Relaxed structures from a DFT study of the etch step (*Ge)2Si(OH)2 + H2O(g) + H2O(g) → (*Ge)Si(OH)3 + *GeH + H2O(g) (H2O breaking the Si-Ge back bond, with a second H2O as the proton's relay; once the site has reacted with 1 H2O) on Si0.5Ge0.5(100)-(2×1), with one H on each dimer atom

They can include metastable forms, forms that only their symmetry keeps from distorting, and reference structures, such as a clean host or a free molecule. Many lattices were held, and may come from another functional. Learned potentials proposed many of the starting structures, and made any amorphous part.

A slab (28 Ge, 24 H, 1 O and 28 Si atoms), relaxed in r2SCAN+rVV10 with the first 32 atoms held:
81
Lattice="11.0667 0 0 0 11.0667 0 0 0 25" pbc="T T F"
H 3.598 0.842 6.015
H 9.121 0.841 6.005
H 4.704 1.916 6.021
H 10.257 1.954 6.036
H 0.807 3.582 6.037
H 6.372 3.599 6.016
H 1.93 4.685 6.029
H 7.483 4.721 6.046
H 9.133 6.326 6.044
H 3.584 6.371 6
H 4.724 7.489 6.036
H 10.237 7.505 6.044
H 0.831 9.102 6.049
H 6.342 9.119 6.042
H 1.928 10.234 6.016
H 7.467 10.225 6.018
Ge 2.767 0 6.959
Ge 8.3 0 6.959
Si 0 2.767 6.959
Ge 5.533 2.767 6.959
Ge 2.767 5.533 6.959
Si 8.3 5.533 6.959
Si 0 8.3 6.959
Si 5.533 8.3 6.959
Si 1.383 1.383 8.343
Ge 6.917 1.383 8.343
Si 4.15 4.15 8.343
Ge 9.683 4.15 8.343
Si 1.383 6.917 8.343
Si 6.917 6.917 8.343
Ge 4.15 9.683 8.343
Ge 9.683 9.683 8.343
Si 2.723 2.808 9.674
Si 0.054 5.512 9.705
Ge 5.535 5.534 9.727
Ge 2.753 8.279 9.745
Si 8.255 8.302 9.69
Si 5.549 11.047 9.719
Ge 11.065 0.045 9.765
Ge 8.332 2.743 9.793
Ge 4.115 1.386 10.992
Ge 9.664 6.898 10.99
Si 1.366 4.125 11.137
Si 6.937 4.168 11.072
Si 1.395 9.7 11.067
Si 9.716 1.4 11.236
Ge 4.162 6.921 11.227
Ge 6.905 9.667 11.177
Ge 5.533 2.779 12.375
Si 8.277 5.549 12.372
Ge 11.043 8.325 12.375
Si 2.765 11.056 12.366
Si 0.036 2.763 12.584
Ge 2.727 5.493 12.618
Ge 8.338 11.064 12.645
Si 5.533 8.307 12.652
Si 1.455 1.288 13.829
Si 4.081 9.779 13.846
Ge 6.825 1.44 13.945
Ge 9.632 4.234 13.865
Si 6.987 6.847 13.857
Ge 1.282 6.979 13.938
Si 9.773 9.615 13.925
Ge 4.221 4.082 13.96
Si 4.99 0.455 15.123
Si 6.063 5.087 15.126
Ge 8.797 7.79 15.128
Ge 2.259 8.88 15.127
Si 0.501 10.598 15.079
Ge 3.254 2.18 15.159
Ge 7.772 3.327 15.179
Si 10.521 6.037 15.156
H 5.34 0.038 16.513
H 5.718 5.499 16.518
H 0.163 11.007 16.474
H 2.821 2.518 16.603
H 8.178 2.98 16.628
H 8.373 8.156 16.563
H 2.657 8.541 16.585
O 10.861 5.482 16.68
H 0.182 6.106 17.301

A slab (28 Ge, 26 H, 2 O and 28 Si atoms), relaxed in r2SCAN+rVV10 with the first 32 atoms held:
84
Lattice="11.0667 0 0 0 11.0667 0 0 0 25" pbc="T T F"
H 3.598 0.842 6.015
H 9.121 0.841 6.005
H 4.704 1.916 6.021
H 10.257 1.954 6.036
H 0.807 3.582 6.037
H 6.372 3.599 6.016
H 1.93 4.685 6.029
H 7.483 4.721 6.046
H 9.133 6.326 6.044
H 3.584 6.371 6
H 4.724 7.489 6.036
H 10.237 7.505 6.044
H 0.831 9.102 6.049
H 6.342 9.119 6.042
H 1.928 10.234 6.016
H 7.467 10.225 6.018
Ge 2.767 0 6.959
Ge 8.3 0 6.959
Si 0 2.767 6.959
Ge 5.533 2.767 6.959
Ge 2.767 5.533 6.959
Si 8.3 5.533 6.959
Si 0 8.3 6.959
Si 5.533 8.3 6.959
Si 1.383 1.383 8.343
Ge 6.917 1.383 8.343
Si 4.15 4.15 8.343
Ge 9.683 4.15 8.343
Si 1.383 6.917 8.343
Si 6.917 6.917 8.343
Ge 4.15 9.683 8.343
Ge 9.683 9.683 8.343
Si 2.724 2.807 9.675
Si 0.058 5.508 9.707
Ge 5.553 5.524 9.723
Ge 2.736 8.283 9.748
Si 8.253 8.305 9.691
Si 5.548 11.048 9.719
Ge 0.008 0.025 9.763
Ge 8.328 2.76 9.792
Ge 4.115 1.384 10.993
Ge 9.667 6.9 10.987
Si 1.372 4.123 11.141
Si 6.96 4.191 11.109
Si 1.372 9.676 11.109
Si 9.728 1.405 11.19
Ge 4.157 6.908 11.184
Ge 6.904 9.669 11.178
Ge 5.538 2.784 12.373
Si 8.321 5.584 12.424
Ge 11.01 8.282 12.441
Si 2.763 11.049 12.37
Ge 8.356 0.035 12.602
Si 0.037 2.737 12.559
Ge 2.745 5.502 12.605
Si 5.501 8.289 12.612
Si 1.463 1.288 13.832
Si 4.082 9.765 13.835
Ge 6.838 1.44 13.93
Ge 9.657 4.2 13.86
Si 6.94 6.86 13.854
Si 9.765 9.675 13.921
Ge 4.222 4.077 13.958
Ge 1.307 6.959 13.968
Si 5.009 0.44 15.096
Ge 3.279 2.158 15.15
Si 6.063 5.076 15.131
Ge 2.271 8.88 15.143
Si 0.515 10.606 15.095
Ge 7.779 3.32 15.173
Ge 8.146 8.452 15.179
Si 0.061 5.411 15.297
H 7.103 9.477 15.661
O 1.095 4.252 15.848
H 5.352 0.035 16.49
H 5.722 5.488 16.525
H 8.674 7.875 16.511
H 0.169 11.018 16.487
H 2.917 2.428 16.627
H 8.181 2.975 16.625
H 9.851 6.765 16.606
H 2.68 8.558 16.599
H 1.42 4.369 16.747
O 10.471 6.025 16.667

A slab (28 Ge, 26 H, 2 O and 28 Si atoms), relaxed in r2SCAN+rVV10 with the first 32 atoms held:
84
Lattice="11.0667 0 0 0 11.0667 0 0 0 25" pbc="T T F"
H 3.598 0.842 6.015
H 9.121 0.841 6.005
H 4.704 1.916 6.021
H 10.257 1.954 6.036
H 0.807 3.582 6.037
H 6.372 3.599 6.016
H 1.93 4.685 6.029
H 7.483 4.721 6.046
H 9.133 6.326 6.044
H 3.584 6.371 6
H 4.724 7.489 6.036
H 10.237 7.505 6.044
H 0.831 9.102 6.049
H 6.342 9.119 6.042
H 1.928 10.234 6.016
H 7.467 10.225 6.018
Ge 2.767 0 6.959
Ge 8.3 0 6.959
Si 0 2.767 6.959
Ge 5.533 2.767 6.959
Ge 2.767 5.533 6.959
Si 8.3 5.533 6.959
Si 0 8.3 6.959
Si 5.533 8.3 6.959
Si 1.383 1.383 8.343
Ge 6.917 1.383 8.343
Si 4.15 4.15 8.343
Ge 9.683 4.15 8.343
Si 1.383 6.917 8.343
Si 6.917 6.917 8.343
Ge 4.15 9.683 8.343
Ge 9.683 9.683 8.343
Si 2.724 2.807 9.674
Si 0.058 5.509 9.707
Ge 5.553 5.524 9.724
Ge 2.735 8.282 9.748
Si 8.253 8.304 9.691
Si 5.549 11.047 9.719
Ge 0.007 0.026 9.761
Ge 8.324 2.764 9.792
Ge 4.118 1.386 10.993
Ge 9.665 6.898 10.988
Si 1.374 4.125 11.14
Si 6.959 4.196 11.115
Si 1.368 9.676 11.107
Si 9.722 1.403 11.183
Ge 4.16 6.912 11.184
Ge 6.904 9.667 11.18
Ge 5.534 2.79 12.377
Si 8.322 5.587 12.436
Ge 10.997 8.291 12.44
Si 2.766 11.045 12.364
Si 0.034 2.733 12.547
Ge 8.356 0.035 12.601
Ge 2.751 5.504 12.602
Si 5.507 8.282 12.617
Si 1.462 1.286 13.817
Si 4.083 9.763 13.834
Ge 6.832 1.439 13.93
Ge 9.659 4.182 13.857
Si 6.953 6.871 13.875
Ge 1.31 6.969 13.947
Si 9.746 9.669 13.933
Ge 4.224 4.087 13.967
Si 5 0.443 15.098
Ge 3.272 2.165 15.141
Si 6.068 5.083 15.14
Ge 2.266 8.882 15.137
Si 0.508 10.607 15.081
Ge 7.775 3.318 15.172
Ge 8.095 8.506 15.207
Si 0.035 5.45 15.257
H 7.018 9.583 15.453
O 1.21 4.512 15.941
O 10.126 6.088 16.421
H 5.331 0.05 16.498
H 0.936 3.795 16.523
H 5.727 5.479 16.537
H 0.177 11.027 16.477
H 2.874 2.435 16.611
H 8.184 2.965 16.622
H 8.522 8.044 16.598
H 2.665 8.553 16.596
H 10.51 6.724 17.033

A slab (28 Ge, 26 H, 2 O and 28 Si atoms), relaxed in r2SCAN+rVV10 with the first 32 atoms held:
84
Lattice="11.0667 0 0 0 11.0667 0 0 0 25" pbc="T T F"
H 3.598 0.842 6.015
H 9.121 0.841 6.005
H 4.704 1.916 6.021
H 10.257 1.954 6.036
H 0.807 3.582 6.037
H 6.372 3.599 6.016
H 1.93 4.685 6.029
H 7.483 4.721 6.046
H 9.133 6.326 6.044
H 3.584 6.371 6
H 4.724 7.489 6.036
H 10.237 7.505 6.044
H 0.831 9.102 6.049
H 6.342 9.119 6.042
H 1.928 10.234 6.016
H 7.467 10.225 6.018
Ge 2.767 0 6.959
Ge 8.3 0 6.959
Si 0 2.767 6.959
Ge 5.533 2.767 6.959
Ge 2.767 5.533 6.959
Si 8.3 5.533 6.959
Si 0 8.3 6.959
Si 5.533 8.3 6.959
Si 1.383 1.383 8.343
Ge 6.917 1.383 8.343
Si 4.15 4.15 8.343
Ge 9.683 4.15 8.343
Si 1.383 6.917 8.343
Si 6.917 6.917 8.343
Ge 4.15 9.683 8.343
Ge 9.683 9.683 8.343
Si 2.725 2.806 9.672
Si 0.057 5.509 9.707
Ge 5.553 5.526 9.725
Ge 2.732 8.285 9.746
Si 8.253 8.304 9.693
Si 5.552 11.043 9.719
Ge 0.007 0.025 9.762
Ge 8.323 2.765 9.792
Ge 4.116 1.38 10.988
Ge 9.665 6.898 10.991
Si 1.373 4.122 11.135
Si 6.963 4.201 11.115
Si 1.364 9.672 11.11
Si 9.718 1.401 11.182
Ge 4.16 6.918 11.18
Ge 6.905 9.666 11.184
Ge 5.544 2.779 12.365
Si 8.328 5.586 12.442
Ge 11.001 8.283 12.45
Si 2.765 11.041 12.361
Si 0.034 2.73 12.542
Ge 8.362 0.029 12.606
Ge 2.748 5.508 12.59
Si 5.507 8.28 12.62
Si 1.452 1.276 13.81
Si 4.08 9.762 13.836
Ge 6.84 1.441 13.93
Ge 4.235 4.089 13.941
Ge 9.671 4.178 13.858
Si 6.955 6.87 13.881
Si 9.748 9.661 13.945
Ge 1.312 6.953 13.96
Si 5.01 0.44 15.096
Ge 3.278 2.155 15.112
Si 6.072 5.076 15.137
Ge 2.267 8.877 15.141
Si 0.509 10.602 15.091
Ge 7.785 3.317 15.176
Ge 8.063 8.531 15.209
Si 11.057 5.478 15.292
H 6.972 9.623 15.321
H 1.746 4.173 15.965
O 0.941 4.589 16.295
O 10.002 6.244 16.288
H 5.319 0.068 16.506
H 5.712 5.468 16.531
H 0.185 11.029 16.485
H 2.852 2.492 16.566
H 8.185 2.964 16.625
H 2.677 8.558 16.598
H 8.394 8.164 16.652
H 10.357 6.61 17.104

A slab (28 Ge, 26 H, 2 O and 28 Si atoms), relaxed in r2SCAN+rVV10 with the first 32 atoms held:
84
Lattice="11.0667 0 0 0 11.0667 0 0 0 27.5" pbc="T T F"
H 3.598 0.842 6.015
H 9.121 0.841 6.005
H 4.704 1.916 6.021
H 10.257 1.954 6.036
H 0.807 3.582 6.037
H 6.372 3.599 6.017
H 1.93 4.685 6.029
H 7.483 4.721 6.046
H 9.133 6.326 6.044
H 3.584 6.371 6
H 4.724 7.489 6.036
H 10.237 7.505 6.044
H 0.831 9.102 6.049
H 6.342 9.119 6.042
H 1.928 10.234 6.017
H 7.467 10.225 6.018
Ge 2.767 0 6.959
Ge 8.3 0 6.959
Si 0 2.767 6.959
Ge 5.533 2.767 6.959
Ge 2.767 5.533 6.959
Si 8.3 5.533 6.959
Si 0 8.3 6.959
Si 5.533 8.3 6.959
Si 1.383 1.383 8.343
Ge 6.917 1.383 8.343
Si 4.15 4.15 8.343
Ge 9.683 4.15 8.343
Si 1.383 6.917 8.343
Si 6.917 6.917 8.343
Ge 4.15 9.683 8.343
Ge 9.683 9.683 8.343
Si 2.722 2.809 9.674
Si 0.058 5.508 9.707
Ge 5.55 5.526 9.725
Ge 2.735 8.284 9.746
Si 8.254 8.304 9.689
Si 5.548 11.048 9.717
Ge 0.007 0.025 9.762
Ge 8.327 2.761 9.79
Ge 4.112 1.383 10.989
Ge 9.665 6.898 10.985
Si 1.371 4.123 11.142
Si 6.957 4.19 11.109
Si 1.37 9.675 11.107
Si 9.726 1.407 11.187
Ge 4.153 6.911 11.185
Ge 6.903 9.667 11.174
Ge 5.537 2.779 12.372
Si 8.319 5.583 12.422
Ge 11.014 8.274 12.438
Si 2.76 11.049 12.368
Ge 8.357 0.032 12.595
Si 0.033 2.738 12.558
Ge 2.744 5.5 12.605
Si 5.499 8.289 12.609
Si 1.459 1.288 13.83
Si 6.936 6.857 13.85
Si 4.079 9.764 13.833
Ge 6.838 1.434 13.927
Ge 9.655 4.202 13.856
Si 9.765 9.67 13.913
Ge 4.222 4.073 13.958
Ge 1.305 6.953 13.968
Si 5.006 0.439 15.095
Ge 3.274 2.157 15.149
Si 6.064 5.071 15.129
Ge 2.266 8.875 15.138
Si 0.512 10.602 15.089
Ge 7.783 3.315 15.167
Ge 8.14 8.454 15.175
Si 0.058 5.408 15.294
H 7.094 9.485 15.659
O 1.092 4.246 15.837
H 5.347 0.034 16.49
H 5.726 5.483 16.524
H 8.675 7.875 16.512
H 0.166 11.013 16.482
H 2.915 2.427 16.626
H 8.185 2.971 16.619
H 9.854 6.758 16.613
H 2.676 8.556 16.594
H 1.429 4.363 16.732
O 10.473 6.016 16.669

A slab (28 Ge, 30 H, 4 O and 28 Si atoms), relaxed in r2SCAN+rVV10 with the first 32 atoms held:
90
Lattice="11.0667 0 0 0 11.0667 0 0 0 27.5" pbc="T T F"
H 3.598 0.842 6.015
H 9.121 0.841 6.005
H 4.704 1.916 6.021
H 10.257 1.954 6.036
H 0.807 3.582 6.037
H 6.372 3.599 6.017
H 1.93 4.685 6.029
H 7.483 4.721 6.046
H 9.133 6.326 6.044
H 3.584 6.371 6
H 4.724 7.489 6.036
H 10.237 7.505 6.044
H 0.831 9.102 6.049
H 6.342 9.119 6.042
H 1.928 10.234 6.017
H 7.467 10.225 6.018
Ge 2.767 0 6.959
Ge 8.3 0 6.959
Si 0 2.767 6.959
Ge 5.533 2.767 6.959
Ge 2.767 5.533 6.959
Si 8.3 5.533 6.959
Si 0 8.3 6.959
Si 5.533 8.3 6.959
Si 1.383 1.383 8.343
Ge 6.917 1.383 8.343
Si 4.15 4.15 8.343
Ge 9.683 4.15 8.343
Si 1.383 6.917 8.343
Si 6.917 6.917 8.343
Ge 4.15 9.683 8.343
Ge 9.683 9.683 8.343
Si 2.719 2.808 9.672
Si 0.057 5.507 9.707
Ge 5.559 5.522 9.726
Ge 2.735 8.286 9.745
Si 8.252 8.301 9.69
Si 5.55 11.046 9.719
Ge 0.005 0.033 9.759
Ge 8.327 2.762 9.794
Ge 4.105 1.38 10.985
Ge 9.657 6.889 10.988
Si 1.362 4.115 11.141
Si 6.97 4.198 11.124
Si 1.367 9.684 11.099
Si 9.724 1.407 11.193
Ge 4.166 6.917 11.174
Ge 6.909 9.669 11.178
Ge 5.537 2.772 12.359
Ge 10.985 8.304 12.415
Si 2.757 11.048 12.369
Si 8.344 5.572 12.462
Ge 8.365 0.028 12.605
Si 0.03 2.732 12.576
Ge 2.748 5.502 12.575
Si 5.512 8.284 12.61
Si 1.446 1.267 13.839
Si 4.086 9.759 13.825
Ge 6.837 1.437 13.919
Ge 4.225 4.073 13.94
Ge 9.675 4.174 13.923
Si 6.951 6.869 13.866
Ge 1.31 6.991 13.895
Si 9.753 9.662 13.943
Si 5.016 0.431 15.09
Ge 3.277 2.132 15.136
Si 6.058 5.079 15.118
Ge 2.269 8.874 15.117
Si 0.508 10.587 15.113
Ge 7.759 3.308 15.184
Ge 8.1 8.488 15.216
Si 0.096 5.479 15.255
H 7.023 9.565 15.501
H 2.13 4.556 15.642
O 1.255 4.603 16.051
H 5.341 0.046 16.493
H 5.696 5.478 16.512
O 10.232 6.123 16.468
H 0.2 10.948 16.52
H 2.896 2.45 16.6
H 8.048 2.933 16.648
H 8.545 7.987 16.595
H 2.675 8.494 16.562
H 0.432 2.94 16.741
O 10.697 2.413 16.861
H 10.665 6.781 17.024
H 10.214 2.902 17.551
H 9.507 4.985 17.836
O 9.415 4.351 18.567
H 8.468 4.281 18.722

A slab (28 Ge, 30 H, 4 O and 28 Si atoms), relaxed in r2SCAN+rVV10 with the first 32 atoms held:
90
Lattice="11.0667 0 0 0 11.0667 0 0 0 27.5" pbc="T T F"
H 3.598 0.842 6.015
H 9.121 0.841 6.005
H 4.704 1.916 6.021
H 10.257 1.954 6.036
H 0.807 3.582 6.037
H 6.372 3.599 6.017
H 1.93 4.685 6.029
H 7.483 4.721 6.046
H 9.133 6.326 6.044
H 3.584 6.371 6
H 4.724 7.489 6.036
H 10.237 7.505 6.044
H 0.831 9.102 6.049
H 6.342 9.119 6.042
H 1.928 10.234 6.017
H 7.467 10.225 6.018
Ge 2.767 0 6.959
Ge 8.3 0 6.959
Si 0 2.767 6.959
Ge 5.533 2.767 6.959
Ge 2.767 5.533 6.959
Si 8.3 5.533 6.959
Si 0 8.3 6.959
Si 5.533 8.3 6.959
Si 1.383 1.383 8.343
Ge 6.917 1.383 8.343
Si 4.15 4.15 8.343
Ge 9.683 4.15 8.343
Si 1.383 6.917 8.343
Si 6.917 6.917 8.343
Ge 4.15 9.683 8.343
Ge 9.683 9.683 8.343
Si 2.715 2.811 9.669
Si 0.056 5.508 9.708
Ge 5.561 5.523 9.733
Ge 2.733 8.285 9.745
Si 8.252 8.3 9.687
Si 5.55 11.045 9.714
Ge 0.005 0.034 9.766
Ge 8.328 2.764 9.793
Ge 4.104 1.38 10.972
Ge 9.661 6.897 10.987
Si 1.368 4.123 11.143
Si 6.984 4.201 11.132
Si 1.363 9.675 11.105
Si 9.728 1.421 11.199
Ge 4.153 6.909 11.178
Ge 6.905 9.664 11.17
Ge 5.535 2.771 12.343
Ge 11.002 8.278 12.434
Si 2.761 11.044 12.358
Si 8.366 5.579 12.475
Ge 8.358 0.028 12.587
Si 0.031 2.756 12.584
Ge 2.726 5.52 12.593
Si 5.5 8.281 12.601
Si 1.455 1.277 13.817
Si 4.071 9.749 13.823
Ge 6.814 1.415 13.895
Ge 4.214 4.061 13.921
Si 6.94 6.862 13.854
Si 9.748 9.664 13.922
Ge 9.718 4.224 13.97
Ge 1.224 6.902 13.964
Si 4.995 0.425 15.083
Ge 3.27 2.14 15.136
Ge 7.759 3.283 15.133
Si 6.057 5.055 15.096
Ge 2.251 8.834 15.094
Si 0.515 10.587 15.078
Ge 8.065 8.509 15.184
H 6.99 9.59 15.454
H 2.322 5.006 15.647
Si 0.101 5.375 15.555
O 1.523 4.697 16.089
H 10.658 7.43 16.297
H 5.338 0.045 16.484
H 5.723 5.448 16.507
H 0.186 10.999 16.475
H 2.895 2.432 16.603
H 8.021 2.881 16.604
O 10.497 6.522 16.576
H 8.476 8.036 16.593
H 2.664 8.544 16.561
O 10.469 4.056 16.918
H 9.686 4.406 17.443
H 0.137 3.89 17.524
H 8.925 6.128 17.662
H 7.653 5.251 17.775
O 8.551 5.35 18.113

A slab (28 Ge, 30 H, 4 O and 28 Si atoms), relaxed in r2SCAN+rVV10 with the first 32 atoms held:
90
Lattice="11.0667 0 0 0 11.0667 0 0 0 27.5" pbc="T T F"
H 3.598 0.842 6.015
H 9.121 0.841 6.005
H 4.704 1.916 6.021
H 10.257 1.954 6.036
H 0.807 3.582 6.037
H 6.372 3.599 6.017
H 1.93 4.685 6.029
H 7.483 4.721 6.046
H 9.133 6.326 6.044
H 3.584 6.371 6
H 4.724 7.489 6.036
H 10.237 7.505 6.044
H 0.831 9.102 6.049
H 6.342 9.119 6.042
H 1.928 10.234 6.017
H 7.467 10.225 6.018
Ge 2.767 0 6.959
Ge 8.3 0 6.959
Si 0 2.767 6.959
Ge 5.533 2.767 6.959
Ge 2.767 5.533 6.959
Si 8.3 5.533 6.959
Si 0 8.3 6.959
Si 5.533 8.3 6.959
Si 1.383 1.383 8.343
Ge 6.917 1.383 8.343
Si 4.15 4.15 8.343
Ge 9.683 4.15 8.343
Si 1.383 6.917 8.343
Si 6.917 6.917 8.343
Ge 4.15 9.683 8.343
Ge 9.683 9.683 8.343
Si 2.714 2.818 9.669
Si 0.057 5.514 9.708
Ge 5.554 5.521 9.72
Ge 2.731 8.285 9.746
Si 8.262 8.3 9.688
Si 5.551 11.047 9.711
Ge 0.007 0.022 9.783
Ge 8.332 2.754 9.793
Ge 4.106 1.385 10.966
Ge 9.64 6.87 10.999
Si 1.35 4.115 11.142
Si 6.964 4.192 11.1
Si 1.361 9.644 11.136
Si 9.747 1.432 11.212
Ge 4.162 6.919 11.171
Ge 6.915 9.672 11.162
Ge 5.545 2.766 12.344
Si 2.754 11.063 12.347
Si 8.335 5.527 12.45
Ge 10.979 8.232 12.484
Ge 8.37 0.03 12.59
Si 11.04 2.828 12.611
Ge 2.762 5.487 12.575
Si 5.51 8.302 12.591
Si 1.44 1.32 13.782
Si 6.936 6.86 13.812
Si 4.125 9.819 13.795
Ge 6.877 1.465 13.912
Ge 4.249 4.085 13.926
Si 9.758 9.67 13.942
Ge 9.842 4.474 14.022
Ge 1.379 6.95 13.985
Si 5.061 0.46 15.084
Ge 3.307 2.146 15.075
Ge 7.852 3.394 15.053
Si 6.07 5.089 15.108
Ge 2.319 8.955 15.083
Si 0.527 10.637 15.068
Ge 8.178 8.378 15.187
H 7.176 9.345 15.862
Si 0.931 5.709 15.962
O 0.834 3.981 16.203
H 1.686 3.552 16.448
H 8.801 7.646 16.41
H 5.353 0.054 16.489
H 5.719 5.48 16.507
H 0.209 11.044 16.472
H 2.917 2.473 16.564
H 8.013 2.951 16.566
H 10.104 6.751 16.613
H 2.735 8.657 16.556
H 2.847 6.627 16.718
O 2.376 5.787 16.76
H 0.004 3.71 16.924
O 10.818 6.214 16.999
H 9.297 3.352 17.351
O 10.118 3.662 17.802
H 10.012 4.629 17.903

A slab (28 Ge, 30 H, 4 O and 28 Si atoms), relaxed in r2SCAN+rVV10 with the first 32 atoms held:
90
Lattice="11.0667 0 0 0 11.0667 0 0 0 27.5" pbc="T T F"
H 3.598 0.842 6.015
H 9.121 0.841 6.005
H 4.704 1.916 6.021
H 10.257 1.954 6.036
H 0.807 3.582 6.037
H 6.372 3.599 6.017
H 1.93 4.685 6.029
H 7.483 4.721 6.046
H 9.133 6.326 6.044
H 3.584 6.371 6
H 4.724 7.489 6.036
H 10.237 7.505 6.044
H 0.831 9.102 6.049
H 6.342 9.119 6.042
H 1.928 10.234 6.017
H 7.467 10.225 6.018
Ge 2.767 0 6.959
Ge 8.3 0 6.959
Si 0 2.767 6.959
Ge 5.533 2.767 6.959
Ge 2.767 5.533 6.959
Si 8.3 5.533 6.959
Si 0 8.3 6.959
Si 5.533 8.3 6.959
Si 1.383 1.383 8.343
Ge 6.917 1.383 8.343
Si 4.15 4.15 8.343
Ge 9.683 4.15 8.343
Si 1.383 6.917 8.343
Si 6.917 6.917 8.343
Ge 4.15 9.683 8.343
Ge 9.683 9.683 8.343
Si 2.714 2.82 9.669
Si 0.058 5.514 9.708
Ge 5.55 5.522 9.719
Ge 2.732 8.284 9.746
Si 8.265 8.299 9.688
Si 5.551 11.047 9.71
Ge 0.008 0.02 9.784
Ge 8.332 2.754 9.792
Ge 4.107 1.386 10.964
Ge 9.643 6.87 11.001
Si 1.352 4.118 11.144
Si 6.96 4.192 11.095
Si 1.361 9.64 11.139
Si 9.75 1.433 11.209
Ge 4.159 6.917 11.174
Ge 6.917 9.671 11.16
Si 2.754 0 12.344
Ge 5.546 2.767 12.344
Si 8.33 5.525 12.442
Ge 10.986 8.224 12.494
Ge 8.374 0.029 12.585
Si 11.04 2.831 12.607
Ge 2.759 5.49 12.585
Si 5.511 8.303 12.587
Si 1.443 1.327 13.78
Si 6.938 6.862 13.807
Si 4.128 9.823 13.785
Ge 6.879 1.458 13.911
Ge 4.251 4.085 13.928
Si 9.764 9.673 13.938
Ge 9.847 4.485 14.007
Ge 1.379 6.941 14.015
Ge 7.853 3.404 15.02
Si 5.063 0.457 15.081
Ge 3.313 2.142 15.075
Si 6.071 5.096 15.105
Ge 2.324 8.965 15.076
Si 0.531 10.643 15.064
Ge 8.183 8.382 15.179
H 7.184 9.347 15.862
Si 1.001 5.73 16.028
O 0.899 4.052 16.205
H 1.747 3.611 16.412
H 8.809 7.651 16.402
H 5.354 0.045 16.485
H 8.04 2.976 16.55
H 5.732 5.477 16.51
H 0.212 11.047 16.468
H 2.938 2.453 16.566
H 10.141 6.815 16.597
H 2.751 8.701 16.554
H 2.814 6.791 16.835
O 2.396 5.924 16.88
H 10.86 3.703 17.048
O 10.789 6.208 16.997
H 9.206 3.53 17.205
H 10.043 4.877 17.605
O 10.024 3.866 17.686

A slab (28 Ge, 30 H, 4 O and 28 Si atoms), relaxed in r2SCAN+rVV10 with the first 32 atoms held:
90
Lattice="11.0667 0 0 0 11.0667 0 0 0 27.5" pbc="T T F"
H 3.598 0.842 6.015
H 9.121 0.841 6.005
H 4.704 1.916 6.021
H 10.257 1.954 6.036
H 0.807 3.582 6.037
H 6.372 3.599 6.017
H 1.93 4.685 6.029
H 7.483 4.721 6.046
H 9.133 6.326 6.044
H 3.584 6.371 6
H 4.724 7.489 6.036
H 10.237 7.505 6.044
H 0.831 9.102 6.049
H 6.342 9.119 6.042
H 1.928 10.234 6.017
H 7.467 10.225 6.018
Ge 2.767 0 6.959
Ge 8.3 0 6.959
Si 0 2.767 6.959
Ge 5.533 2.767 6.959
Ge 2.767 5.533 6.959
Si 8.3 5.533 6.959
Si 0 8.3 6.959
Si 5.533 8.3 6.959
Si 1.383 1.383 8.343
Ge 6.917 1.383 8.343
Si 4.15 4.15 8.343
Ge 9.683 4.15 8.343
Si 1.383 6.917 8.343
Si 6.917 6.917 8.343
Ge 4.15 9.683 8.343
Ge 9.683 9.683 8.343
Si 2.719 2.817 9.671
Si 0.057 5.513 9.709
Ge 5.535 5.532 9.708
Ge 2.734 8.284 9.75
Si 8.264 8.302 9.693
Si 5.552 11.045 9.716
Ge 0.013 0.014 9.784
Ge 8.33 2.756 9.787
Ge 4.105 1.382 10.972
Ge 9.66 6.885 11.004
Si 1.381 4.143 11.145
Si 6.918 4.173 11.064
Si 1.36 9.634 11.146
Si 9.739 1.421 11.201
Ge 4.166 6.923 11.182
Ge 6.917 9.669 11.172
Ge 5.532 2.767 12.358
Si 8.246 5.561 12.369
Si 2.756 11.058 12.35
Ge 11.005 8.217 12.517
Ge 8.373 0.03 12.596
Si 0.043 2.777 12.572
Ge 2.777 5.508 12.607
Si 5.519 8.296 12.612
Si 1.467 1.307 13.816
Ge 9.578 4.206 13.8
Si 4.128 9.821 13.8
Ge 6.872 1.463 13.915
Ge 4.256 4.087 13.95
Si 6.941 6.852 13.855
Si 9.762 9.67 13.938
Ge 1.399 6.939 14.043
H 10.304 5.325 14.564
Si 5.056 0.463 15.086
Ge 3.31 2.161 15.114
Ge 2.329 8.955 15.089
Si 0.526 10.627 15.078
Ge 7.786 3.333 15.191
Si 6.07 5.081 15.161
Ge 8.211 8.375 15.209
H 7.196 9.348 15.852
O 0.754 4.144 16.057
Si 1.104 5.742 16.097
H 1.456 3.582 16.413
H 8.875 7.665 16.403
H 5.371 0.047 16.482
H 5.683 5.486 16.539
H 0.206 11.031 16.48
H 2.907 2.461 16.587
H 8.202 2.873 16.601
H 2.744 8.676 16.563
H 10.528 7.183 16.686
O 2.592 5.76 16.79
H 2.973 6.623 16.988
O 0.017 6.494 17.074
O 8.462 5.472 17.612
H 9.427 5.57 17.604
H 8.291 4.732 18.202
